Relaxed structures: R-3c GaF3(01-12) on R-3c IrF3(01-12)

1 cell of GaF3(01-12) on 1 of IrF3(01-12), with [2-1-10] along [2-1-10]; the film is strained by +2.6% and +1.2% in the plane and +0.0% along its normal. The learned potential PET-MAD placed the film on the substrate, for up to three pairs of terminations. DFT then relaxed up to 6 Å on each side of the interface, with the rest of the substrate held and the rest of the film rigid, and the same atoms of each slab alone.

The interface (72 F, 12 Ga and 12 Ir atoms), relaxed in r2SCAN+rVV10:
96
Lattice="4.8882 0 0 0 5.3411 0 0 0 56" pbc="T T F"
F 3.962 2.572 6.629
F 0.706 0.537 7.619
F 1.525 3.2 7.641
Ir 4.795 2.254 8.318
Ir 2.336 4.909 8.315
F 3.151 1.306 8.947
F 4.015 3.982 8.95
F 0.826 1.972 10.132
F 1.572 4.66 10.131
F 4.098 0.012 11.29
F 3.241 2.683 11.295
Ir 0 1.739 11.938
Ir 2.449 4.412 11.933
F 1.655 0.795 12.58
F 0.789 3.466 12.58
F 4.023 1.518 13.741
F 3.309 4.189 13.741
F 1.655 2.24 14.902
F 0.789 4.911 14.902
Ir 0 1.301 15.538
Ir 2.444 3.972 15.538
F 3.234 0.362 16.174
F 4.099 3.032 16.174
F 0.865 1.084 17.335
F 1.579 3.755 17.335
F 3.234 1.807 18.496
F 4.099 4.477 18.496
Ir 0 0.867 19.132
Ir 2.444 3.538 19.132
F 0.789 2.599 19.768
F 1.655 5.269 19.768
F 4.023 0.651 20.929
F 3.309 3.321 20.929
F 1.655 1.373 22.09
F 0.789 4.044 22.09
Ir 4.886 0.432 22.728
Ir 2.447 3.103 22.729
F 4.098 2.162 23.368
F 3.235 4.832 23.368
F 0.843 0.22 24.537
F 1.602 2.892 24.537
F 3.231 0.846 25.702
F 4.104 3.517 25.702
Ir 2.44 2.581 26.332
Ir 0.008 5.252 26.332
F 0.78 1.651 26.967
F 1.668 4.321 26.967
F 3.186 2.232 28.168
F 4.152 4.901 28.168
F 1.473 0.543 29.444
F 0.979 3.213 29.442
Ga 2.452 2.111 29.904
Ga 0 4.781 29.904
F 3.93 1.017 30.369
F 3.411 3.687 30.369
F 1.812 1.967 31.672
F 0.639 4.635 31.673
F 3.388 0.217 32.998
F 3.949 2.889 32.999
Ga 2.445 1.816 33.439
Ga 0.005 4.486 33.44
F 0.932 0.752 33.886
F 1.516 3.421 33.893
F 3.097 1.631 35.197
F 4.243 4.308 35.199
F 0.939 2.532 36.499
F 1.505 5.203 36.502
Ga 2.448 1.452 36.964
Ga 0 4.122 36.965
F 3.96 0.378 37.425
F 3.376 3.051 37.418
F 1.798 1.266 38.731
F 0.652 3.93 38.729
F 3.949 2.161 40.033
F 3.383 4.83 40.031
Ga 2.444 1.08 40.497
Ga 0.004 3.75 40.496
F 0.932 0.009 40.95
F 1.516 2.677 40.957
F 3.097 0.887 42.261
F 4.243 3.564 42.263
F 0.939 1.788 43.563
F 1.505 4.46 43.565
Ga 4.883 3.387 43.988
Ga 2.435 0.711 44.057
F 3.398 2.304 44.472
F 3.939 4.971 44.481
F 0.704 3.25 45.714
F 1.851 0.575 45.869
F 3.834 1.638 47.155
F 3.356 4.162 47.154
Ga 4.875 3.141 47.409
Ga 2.388 0.45 47.731
F 0.854 4.643 48.042
F 1.296 2.036 48.098
F 3.036 0.337 49.345

The strained slab of R-3c GaF3(01-12) alone (36 F and 12 Ga atoms), relaxed in r2SCAN+rVV10:
48
Lattice="4.8882 0 0 0 5.3411 0 0 0 34.56" pbc="T T F"
F 4.313 4.825 6.674
F 1.153 3.127 7.923
F 1.602 0.511 7.985
Ga 0.063 4.712 8.29
Ga 2.465 2.022 8.601
F 3.989 1.004 8.851
F 3.505 3.529 8.857
F 0.602 4.585 10.147
F 1.752 1.914 10.294
F 3.394 0.184 11.537
F 3.942 2.85 11.542
Ga 2.452 1.771 12.022
Ga 0.014 4.445 11.952
F 0.934 0.708 12.436
F 1.518 3.376 12.444
F 3.099 1.586 13.748
F 4.245 4.263 13.749
F 0.941 2.487 15.05
F 1.507 5.159 15.052
Ga 2.45 1.407 15.514
Ga 0.002 4.078 15.515
F 3.962 0.334 15.976
F 3.378 3.006 15.968
F 1.801 1.221 17.281
F 0.655 3.885 17.28
F 3.951 2.117 18.584
F 3.385 4.786 18.582
Ga 2.446 1.036 19.047
Ga 0.006 3.706 19.046
F 1.518 2.632 19.507
F 0.934 5.305 19.5
F 3.099 0.843 20.811
F 4.245 3.52 20.813
F 0.941 1.743 22.114
F 1.507 4.415 22.116
Ga 4.886 3.343 22.539
Ga 2.437 0.667 22.608
F 3.4 2.259 23.022
F 3.941 4.927 23.032
F 0.707 3.205 24.265
F 1.853 0.53 24.42
F 3.836 1.593 25.705
F 3.358 4.117 25.705
Ga 4.877 3.097 25.959
Ga 2.39 0.406 26.282
F 1.298 1.992 26.649
F 0.856 4.598 26.593
F 3.038 0.292 27.896
